Relaxed surfaces of LaZrGe (I4/mmm)

Miller indices refer to the conventional cell with roughly a = 4.2 Å, c = 16.4 Å. A slab's termination, or an adsorbate's site, needn't be the most stable one. Unless it was free, the lattice is the bulk crystal's, which may come from another functional.

A (001) slab with N added as an adsorbate (Ge4La4NZr4), relaxed in RPBE with the first 8 atoms held:
13
Lattice="4.3167 4.3167 0 -4.3167 4.3167 0 0 0 21.6613" pbc="T T F"
La 0 0 6.651
La 0 4.317 6.651
Ge -2.158 2.158 7.547
Ge 2.158 2.158 7.547
Zr 0 2.158 9.581
Zr -2.158 4.317 9.581
Zr 2.158 4.317 9.581
Zr 0 6.475 9.581
Ge -2.096 6.475 11.449
Ge -2.144 2.158 11.623
La 0.191 0.218 12.679
La 0.191 4.099 12.679
N 1.29 2.158 13.212

A (001) slab with N added as an adsorbate (Ge4La4NZr4), relaxed in RPBE with the first 8 atoms held:
13
Lattice="4.3167 4.3167 0 -4.3167 4.3167 0 0 0 21.6613" pbc="T T F"
La 0 0 6.651
La 0 4.317 6.651
Ge -2.158 2.158 7.547
Ge 2.158 2.158 7.547
Zr 0 2.158 9.581
Zr -2.158 4.317 9.581
Zr 2.158 4.317 9.581
Zr 0 6.475 9.581
Ge 2.2 2.2 11.456
Ge -2.156 2.161 11.642
La -0.03 4.287 12.611
La 0.217 0.217 12.763
N 1.748 1.748 13.273
